Relaxed structures from a DFT study of Ge on Al's site in Al (Fm-3m)

They can include metastable forms and reference structures, such as a clean host or a free molecule. Learned potentials proposed many of the starting structures, and made any amorphous part.

A periodic cell (Al215Ge), relaxed in r2SCAN:
216
Lattice="0 11.9864 11.9864 11.9864 0 11.9864 11.9864 11.9864 0" pbc="T T T"
Ge 0 0 0
Al 2.009 2.009 0
Al 3.996 3.996 0
Al 5.993 5.993 0
Al 7.99 7.99 0
Al 9.977 9.977 0
Al 2.009 0 2.009
Al 0 2.009 2.009
Al 3.997 1.999 1.999
Al 1.999 3.997 1.999
Al 5.994 3.995 1.998
Al 3.995 5.994 1.998
Al 7.991 5.993 1.998
Al 5.993 7.991 1.998
Al 9.987 7.989 1.999
Al 7.989 9.987 1.999
Al 11.986 9.977 2.009
Al 9.977 11.986 2.009
Al 3.996 0 3.996
Al 1.999 1.999 3.997
Al 5.994 1.998 3.995
Al 0 3.996 3.996
Al 3.996 3.996 3.996
Al 7.991 3.995 3.995
Al 1.998 5.994 3.995
Al 5.993 5.993 3.995
Al 9.989 5.993 3.995
Al 3.995 7.991 3.995
Al 7.99 7.99 3.996
Al 11.986 7.99 3.996
Al 5.993 9.989 3.995
Al 9.987 9.987 3.997
Al 13.986 9.987 3.997
Al 7.99 11.986 3.996
Al 11.986 11.986 3.989
Al 9.987 13.986 3.997
Al 5.993 0 5.993
Al 3.995 1.998 5.994
Al 7.991 1.998 5.993
Al 1.998 3.995 5.994
Al 5.993 3.995 5.993
Al 9.989 3.995 5.993
Al 0 5.993 5.993
Al 3.995 5.993 5.993
Al 7.991 5.993 5.993
Al 11.986 5.993 5.993
Al 1.998 7.991 5.993
Al 5.993 7.991 5.993
Al 9.989 7.991 5.994
Al 13.984 7.991 5.994
Al 3.995 9.989 5.993
Al 7.991 9.989 5.994
Al 11.986 9.989 5.992
Al 15.982 9.989 5.994
Al 5.993 11.986 5.993
Al 9.989 11.986 5.992
Al 13.984 11.986 5.992
Al 7.991 13.984 5.994
Al 11.986 13.984 5.992
Al 9.989 15.982 5.994
Al 7.99 0 7.99
Al 5.993 1.998 7.991
Al 9.987 1.999 7.989
Al 3.995 3.995 7.991
Al 7.99 3.996 7.99
Al 11.986 3.996 7.99
Al 1.998 5.993 7.991
Al 5.993 5.993 7.991
Al 9.989 5.994 7.991
Al 13.984 5.994 7.991
Al 0 7.99 7.99
Al 3.996 7.99 7.99
Al 7.991 7.991 7.991
Al 11.986 7.991 7.991
Al 15.982 7.991 7.991
Al 1.999 9.987 7.989
Al 5.994 9.989 7.991
Al 9.989 9.989 7.991
Al 13.984 9.989 7.991
Al 17.979 9.989 7.991
Al 3.996 11.986 7.99
Al 7.991 11.986 7.991
Al 11.986 11.986 7.99
Al 15.982 11.986 7.991
Al 5.994 13.984 7.991
Al 9.989 13.984 7.991
Al 13.984 13.984 7.991
Al 7.991 15.982 7.991
Al 11.986 15.982 7.991
Al 9.989 17.979 7.991
Al 9.977 0 9.977
Al 7.989 1.999 9.987
Al 11.986 2.009 9.977
Al 5.993 3.995 9.989
Al 9.987 3.997 9.987
Al 13.986 3.997 9.987
Al 3.995 5.993 9.989
Al 7.991 5.994 9.989
Al 11.986 5.992 9.989
Al 15.982 5.994 9.989
Al 1.999 7.989 9.987
Al 5.994 7.991 9.989
Al 9.989 7.991 9.989
Al 13.984 7.991 9.989
Al 17.979 7.991 9.989
Al 0 9.977 9.977
Al 3.997 9.987 9.987
Al 7.991 9.989 9.989
Al 11.986 9.989 9.989
Al 15.982 9.989 9.989
Al 19.976 9.987 9.987
Al 2.009 11.986 9.977
Al 5.992 11.986 9.989
Al 9.989 11.986 9.989
Al 13.984 11.986 9.989
Al 17.981 11.986 9.989
Al 3.997 13.986 9.987
Al 7.991 13.984 9.989
Al 11.986 13.984 9.989
Al 15.982 13.984 9.989
Al 5.994 15.982 9.989
Al 9.989 15.982 9.989
Al 13.984 15.982 9.989
Al 7.991 17.979 9.989
Al 11.986 17.981 9.989
Al 9.987 19.976 9.987
Al 9.977 2.009 11.986
Al 7.99 3.996 11.986
Al 11.986 3.989 11.986
Al 5.993 5.993 11.986
Al 9.989 5.992 11.986
Al 13.984 5.992 11.986
Al 3.996 7.99 11.986
Al 7.991 7.991 11.986
Al 11.986 7.99 11.986
Al 15.982 7.991 11.986
Al 2.009 9.977 11.986
Al 5.992 9.989 11.986
Al 9.989 9.989 11.986
Al 13.984 9.989 11.986
Al 17.981 9.989 11.986
Al 3.989 11.986 11.986
Al 7.99 11.986 11.986
Al 11.986 11.986 11.986
Al 15.983 11.986 11.986
Al 19.984 11.986 11.986
Al 5.992 13.984 11.986
Al 9.989 13.984 11.986
Al 13.984 13.984 11.986
Al 17.981 13.984 11.986
Al 7.991 15.982 11.986
Al 11.986 15.983 11.986
Al 15.982 15.982 11.986
Al 9.989 17.981 11.986
Al 13.984 17.981 11.986
Al 11.986 19.984 11.986
Al 9.987 3.997 13.986
Al 7.991 5.994 13.984
Al 11.986 5.992 13.984
Al 5.994 7.991 13.984
Al 9.989 7.991 13.984
Al 13.984 7.991 13.984
Al 3.997 9.987 13.986
Al 7.991 9.989 13.984
Al 11.986 9.989 13.984
Al 15.982 9.989 13.984
Al 5.992 11.986 13.984
Al 9.989 11.986 13.984
Al 13.984 11.986 13.984
Al 17.981 11.986 13.984
Al 7.991 13.984 13.984
Al 11.986 13.984 13.984
Al 15.982 13.984 13.984
Al 19.976 13.986 13.986
Al 9.989 15.982 13.984
Al 13.984 15.982 13.984
Al 17.979 15.982 13.984
Al 11.986 17.981 13.984
Al 15.982 17.979 13.984
Al 13.986 19.976 13.986
Al 9.989 5.994 15.982
Al 7.991 7.991 15.982
Al 11.986 7.991 15.982
Al 5.994 9.989 15.982
Al 9.989 9.989 15.982
Al 13.984 9.989 15.982
Al 7.991 11.986 15.982
Al 11.986 11.986 15.983
Al 15.982 11.986 15.982
Al 9.989 13.984 15.982
Al 13.984 13.984 15.982
Al 17.979 13.984 15.982
Al 11.986 15.982 15.982
Al 15.982 15.982 15.982
Al 19.977 15.982 15.982
Al 13.984 17.979 15.982
Al 17.98 17.98 15.982
Al 15.982 19.977 15.982
Al 9.989 7.991 17.979
Al 7.991 9.989 17.979
Al 11.986 9.989 17.981
Al 9.989 11.986 17.981
Al 13.984 11.986 17.981
Al 11.986 13.984 17.981
Al 15.982 13.984 17.979
Al 13.984 15.982 17.979
Al 17.98 15.982 17.98
Al 15.982 17.98 17.98
Al 19.977 17.98 17.98
Al 17.98 19.977 17.98
Al 9.987 9.987 19.976
Al 11.986 11.986 19.984
Al 13.986 13.986 19.976
Al 15.982 15.982 19.977
Al 17.98 17.98 19.977
Al 19.977 19.977 19.977
